Relaxed structures from a DFT study of the reaction Si-O + HF → Si-F + H-O of one molecule with one Si-O bond in borophosphosilicate glass with three B and two P to 14 Si (modelled as Si28B6P4O75)

They can include metastable forms, forms that only their symmetry keeps from distorting, and reference structures, such as a clean host or a free molecule. Many lattices were held, and may come from another functional. Learned potentials proposed many of the starting structures, and made any amorphous part.

A cell of the film after the reaction (6 B, 1 F, 1 H, 75 O, 4 P and 28 Si atoms), relaxed in r2SCAN+rVV10:
115
Lattice="11.586 -0.1033 0.2494 -0.1051 11.793 0.2544 0.2481 0.2535 11.7058" pbc="T T T"
Si 7.387 2.582 0.33
O 2.266 8.498 0.684
Si 1.853 6.907 0.804
O 0.269 6.847 1.042
Si 5.881 10.363 1.028
O 6.126 1.915 1.1
O 7.939 3.848 1.14
O 7.458 10.805 1.058
O 9.851 8.484 1.218
B 6.106 7.579 1.344
O 5.682 8.856 1.529
O 1.093 10.523 1.537
O 0.381 1.286 1.761
O 9.433 5.884 1.767
Si 10.425 7.124 1.909
O 2.693 6.223 2.002
O 10.28 3.308 2.146
O 5.129 11.329 2.072
Si 9.046 4.365 2.194
Si 5.763 0.974 2.356
O 6.044 6.728 2.407
O 2.753 0.46 2.506
O 9.494 0.776 2.593
Si 1.119 11.808 2.55
Si 10.683 1.866 2.737
H 8.614 9.927 2.978
O 7.028 0.803 3.31
B 3.29 1.406 3.325
O 4.619 1.679 3.252
O 10.686 7.503 3.498
Si 2.685 6.129 3.621
Si 8.445 0.133 3.655
O 8.35 4.418 3.652
O 8.411 10.31 3.841
O 0.466 11.213 3.906
Si 5.646 7.014 3.955
O 1.402 7.073 4.067
O 2.52 2.084 4.216
O 2.419 4.674 4.223
O 11.197 5.12 4.194
O 4.072 6.696 4.194
O 10.997 1.99 4.33
O 5.864 8.56 4.368
P 11.47 6.525 4.454
O 6.613 6.096 4.848
Si 7.601 4.826 5.011
O 8.863 0.641 5.137
Si 2.801 3.394 5.123
B 0.922 10.671 5.069
O 4.344 3.58 5.547
O 6.719 3.563 5.476
F 6.373 10.901 5.489
Si 10.122 1.528 5.599
O 0.166 9.678 5.628
O 2.098 11.095 5.619
Si 5.775 9.45 5.693
O 11.122 7.022 5.88
B 5.551 3.123 6.01
O 4.243 9.696 6.111
O 8.69 5.182 6.177
O 9.716 2.808 6.44
O 1.848 3.229 6.431
Si 0.203 8.331 6.495
O 11.021 0.557 6.571
Si 3.178 10.723 6.768
O 6.628 8.717 6.857
O 5.629 2.226 7.025
O 1.699 7.947 6.977
O 3.961 0.271 7.053
Si 9.333 4.13 7.236
Si 1.844 2.588 7.918
O 1.154 1.092 7.974
Si 4.581 1.451 7.972
O 10.698 4.718 7.953
O 10.867 8.357 8.05
O 2.511 9.936 8.015
O 8.719 9.876 8.041
P 11.227 0.579 8.127
B 2.263 8.605 8.063
Si 7.201 9.339 8.229
O 8.211 3.78 8.325
O 3.343 2.387 8.455
O 6.221 10.556 8.62
O 5.688 4.566 8.789
Si 10.107 9.562 8.782
O 11.119 10.854 8.752
O 10.308 1.403 8.899
O 0.937 3.521 8.877
O 3.459 5.409 8.931
O 0.847 5.936 9.038
B 4.8 5.511 9.219
O 2.543 7.924 9.194
O 5.402 0.972 9.27
P 11.478 4.576 9.315
Si 7.196 4.332 9.419
O 7.204 8.267 9.415
Si 2.322 6.372 9.584
Si 6.223 11.514 9.924
O 7.703 5.774 9.967
O 5.217 6.602 9.952
Si 6.755 7.027 10.32
O 9.876 9.096 10.311
O 7.781 11.841 10.287
O 10.649 4.462 10.5
O 7.043 3.288 10.616
O 2.77 10.961 11.129
O 2.428 6.314 11.187
O 0.555 9.694 11.209
O 5.615 10.759 11.214
Si 10.524 9.682 11.666
Si 8.592 11.946 11.7
O 8.785 1.707 11.837
O 10.048 11.222 11.782
O 6.852 7.395 11.87
P 1.891 10.129 11.921
